Relaxed surfaces of Hf3CN (C2/m)

Miller indices refer to the conventional cell with roughly a = 5.6 Å, b = 9.7 Å, c = 5.6 Å, beta = 109.5°. A slab's termination, or an adsorbate's site, needn't be the most stable one. Unless it was free, the lattice is the bulk crystal's, which may come from another functional.

A (131) slab (10 C, 30 Hf and 10 N atoms), relaxed in r2SCAN:
50
Lattice="7.2278 0 0 2.9276 8.7038 0 0 0 24.2599" pbc="T T F"
N 3.978 1.09 7.491
C 6.873 2.558 7.458
N 5.424 5.445 7.54
C 4.021 8.328 7.524
Hf 7.458 4.675 7.631
Hf 6.146 0.478 7.662
Hf 1.794 1.739 7.68
Hf 4.765 3.183 7.701
Hf 3.398 6.205 7.676
Hf 6.149 7.686 7.658
C 7.598 4.71 9.846
Hf 5.443 5.505 9.844
N 3.267 6.172 9.84
Hf 3.895 1.059 9.86
N 1.809 1.811 9.857
Hf 6.929 2.565 9.863
Hf 2.509 4.028 9.858
Hf 8.317 6.828 9.892
C 6.17 7.631 9.866
Hf 4.026 8.298 9.851
C 3.995 1.088 12.141
Hf 1.819 1.879 12.061
N 6.879 2.537 12.13
C 2.535 3.985 12.118
Hf 7.619 4.667 12.081
Hf 3.19 6.119 12.105
N 8.343 6.888 12.13
Hf 6.138 0.406 12.179
Hf 4.711 3.194 12.199
Hf 6.267 7.657 12.155
C 6.159 0.363 14.413
Hf 4.02 1.045 14.402
Hf 6.828 2.508 14.397
N 4.721 3.262 14.403
Hf 2.635 4.014 14.4
Hf 5.431 5.479 14.409
C 3.288 6.146 14.394
Hf 8.368 6.949 14.367
N 6.19 7.604 14.42
Hf 4.014 8.271 14.416
Hf 6.3 0.398 16.629
Hf 1.764 1.89 16.559
Hf 4.735 3.334 16.58
Hf 7.611 4.596 16.597
Hf 3.309 6.091 16.602
Hf 6.059 7.571 16.584
C 5.436 5.449 16.736
N 4.033 8.332 16.72
C 6.885 2.515 16.802
N 2.552 3.983 16.769

A (10-1) slab (10 C, 30 Hf and 10 N atoms), relaxed in r2SCAN:
50
Lattice="6.4525 0 0 0 9.698 0 0 0 24.3095" pbc="T T F"
C 3.212 1.607 7.495
N 0.022 4.849 7.473
N 3.261 4.849 7.526
C 3.212 8.091 7.495
Hf 4.731 0 7.626
Hf 1.68 0 7.681
Hf 1.673 3.325 7.693
Hf 4.807 3.295 7.683
Hf 1.673 6.373 7.693
Hf 4.807 6.403 7.683
Hf 3.245 1.57 9.834
Hf 3.245 8.128 9.834
N 1.604 0 9.869
N 4.829 0 9.867
Hf 6.405 1.565 9.904
C 4.842 3.244 9.874
Hf 3.264 4.849 9.907
Hf 6.416 4.849 9.853
C 4.842 6.454 9.874
Hf 6.405 8.133 9.904
Hf 1.551 0 12.12
Hf 4.859 3.282 12.087
Hf 4.859 6.416 12.087
Hf 4.885 0 12.19
C 6.444 1.609 12.155
Hf 1.577 3.282 12.223
N 3.218 4.849 12.155
N 6.444 4.849 12.155
Hf 1.577 6.416 12.223
C 6.444 8.089 12.155
N 1.607 0 14.443
N 4.832 0 14.44
Hf 0.031 1.565 14.406
C 1.594 3.244 14.435
Hf 3.173 4.849 14.402
C 1.594 6.454 14.435
Hf 0.031 8.133 14.406
Hf 3.191 1.57 14.476
Hf 0.02 4.849 14.457
Hf 3.191 8.128 14.476
Hf 4.756 0 16.629
Hf 1.629 3.295 16.626
Hf 4.763 3.325 16.616
Hf 1.629 6.403 16.626
Hf 4.763 6.373 16.616
Hf 1.705 0 16.684
C 3.225 1.607 16.814
N 3.176 4.849 16.783
N 6.414 4.849 16.836
C 3.225 8.091 16.814

A (001) slab (6 C, 18 Hf and 6 N atoms), relaxed in r2SCAN with the first 10 atoms held:
30
Lattice="5.6011 0 0 -2.7947 4.8541 0 0 0 29.5196" pbc="T T F"
N 0.45 0.779 12.784
Hf 2.35 4.064 14.116
Hf 2.249 0.771 14.168
Hf -0.454 2.334 14.168
C 4.184 0.76 15.426
N 1.377 2.382 15.426
C -1.429 4.005 15.426
Hf 0.405 0.7 16.736
Hf 3.208 2.431 16.683
Hf 0.506 3.993 16.683
N 1.425 2.465 7.758
Hf 0.536 0.927 8.772
Hf 3.169 2.441 8.846
Hf 0.534 3.964 8.846
C 2.316 0.838 10.137
C -0.429 2.425 10.137
N 2.331 4.033 10.127
Hf 4.263 0.798 11.399
Hf -1.435 4.093 11.399
Hf 1.366 2.362 11.488
N 2.306 3.989 18.059
Hf 4.2 0.704 19.437
Hf 1.401 2.424 19.426
Hf -1.485 3.991 19.437
N 0.429 0.742 20.71
C 3.234 2.377 20.715
C 0.446 3.988 20.715
Hf 2.291 0.751 21.929
Hf -0.492 2.361 21.929
Hf 2.307 3.991 21.992

A (111) slab (8 C, 24 Hf and 8 N atoms), relaxed in r2SCAN:
40
Lattice="5.6011 0 0 1.8419 8.3783 0 0 0 26.323" pbc="T T F"
C 2.123 0.975 7.582
Hf 4.908 7.429 7.648
Hf 1.29 2.947 7.669
N 5.191 2.323 8.616
Hf 4.253 4.46 8.649
N 3.288 6.535 8.561
Hf 0.476 0.187 8.692
Hf 3.352 1.538 9.489
C 2.365 3.569 9.484
Hf 1.473 5.642 9.552
Hf 6.043 2.784 10.643
C 5.125 4.828 10.604
Hf 4.144 6.841 10.678
N 4.206 1.898 11.632
Hf 3.29 3.938 11.555
N 2.324 6.065 11.636
Hf 6.956 8.211 11.679
Hf 6.109 5.318 12.613
C 5.126 7.336 12.649
Hf 2.404 1.016 12.675
Hf 3.185 6.518 13.648
C 0.463 0.198 13.674
Hf 5.081 2.216 13.71
Hf 6.076 7.702 14.644
N 3.265 1.469 14.687
N 1.383 5.636 14.691
Hf 2.299 3.596 14.768
Hf 1.446 0.694 15.645
C 6.065 2.706 15.719
Hf 5.148 4.75 15.68
Hf 4.117 1.893 16.771
C 3.224 3.965 16.839
Hf 2.237 5.997 16.834
Hf 5.113 7.347 17.631
Hf 1.337 3.074 17.674
N 5.999 5.211 17.707
N 2.301 0.999 17.761
Hf 0.681 0.105 18.675
Hf 4.3 4.587 18.654
C 3.466 6.56 18.741
